Relaxed crystal structures

LuPd (Pm-3m), relaxed in r2SCAN:
{"group": "Pm-3m", "cell": {"a": 3.416}, "sites": [["Lu", "1a", 0, 0, 0], ["Pd", "1b", 0.5, 0.5, 0.5]]}

LuPd2In (Fm-3m), relaxed in r2SCAN:
{"group": "Fm-3m", "cell": {"a": 6.663}, "sites": [["Lu", "4a", 0, 0, 0], ["In", "4b", 0.5, 0.5, 0.5], ["Pd", "8c", 0.25, 0.25, 0.25]]}

LuPd2Si2 (I4/mmm), relaxed in r2SCAN:
{"group": "I4/mmm", "cell": {"a": 4.077, "c": 9.931}, "sites": [["Lu", "2a", 0, 0, 0], ["Pd", "4d", 0, 0.5, 0.25], ["Si", "4e", 0, 0, 0.385]]}

LiLuPd2 (Fm-3m), relaxed in r2SCAN:
{"group": "Fm-3m", "cell": {"a": 6.496}, "sites": [["Lu", "4a", 0, 0, 0], ["Li", "4b", 0.5, 0.5, 0.5], ["Pd", "8c", 0.25, 0.25, 0.25]]}

LuMgPd2 (Fm-3m), relaxed in r2SCAN:
{"group": "Fm-3m", "cell": {"a": 6.616}, "sites": [["Lu", "4a", 0, 0, 0], ["Mg", "4b", 0.5, 0.5, 0.5], ["Pd", "8c", 0.25, 0.25, 0.25]]}

LuPd2Pt (P4/mmm), relaxed in r2SCAN:
{"group": "P4/mmm", "cell": {"a": 4.062, "c": 4.025}, "sites": [["Lu", "1a", 0, 0, 0], ["Pt", "1c", 0.5, 0.5, 0], ["Pd", "2e", 0, 0.5, 0.5]]}

LiLuPd2 (P4/mmm), relaxed in r2SCAN:
{"group": "P4/mmm", "cell": {"a": 4.244, "c": 3.714}, "sites": [["Lu", "1a", 0, 0, 0], ["Li", "1c", 0.5, 0.5, 0], ["Pd", "2e", 0, 0.5, 0.5]]}

LuPd2Cd (P4/mmm), relaxed in r2SCAN:
{"group": "P4/mmm", "cell": {"a": 4.587, "c": 3.484}, "sites": [["Lu", "1a", 0, 0, 0], ["Cd", "1c", 0.5, 0.5, 0], ["Pd", "2e", 0, 0.5, 0.5]]}

LiLuPd2 (I4/mmm), relaxed in r2SCAN:
{"group": "I4/mmm", "cell": {"a": 4.387, "c": 7.066}, "sites": [["Lu", "2a", 0, 0, 0], ["Li", "2b", 0, 0, 0.5], ["Pd", "4d", 0, 0.5, 0.25]]}

Li2LuPd2 (I4/mmm), relaxed in r2SCAN:
{"group": "I4/mmm", "cell": {"a": 3.653, "c": 13.002}, "sites": [["Lu", "2a", 0, 0, 0], ["Li", "4d", 0, 0.5, 0.25], ["Pd", "4e", 0, 0, 0.3959]]}

Li2LuPd2 (I4/mmm), relaxed in r2SCAN:
{"group": "I4/mmm", "cell": {"a": 3.353, "c": 15.021}, "sites": [["Lu", "2a", 0, 0, 0], ["Li", "4e", 0, 0, 0.2015], ["Pd", "4e", 0, 0, 0.3928]]}

LuPd3B (Pm-3m), relaxed in r2SCAN:
{"group": "Pm-3m", "cell": {"a": 4.253}, "sites": [["Lu", "1a", 0, 0, 0], ["Pd", "3c", 0, 0.5, 0.5], ["B", "1b", 0.5, 0.5, 0.5]]}
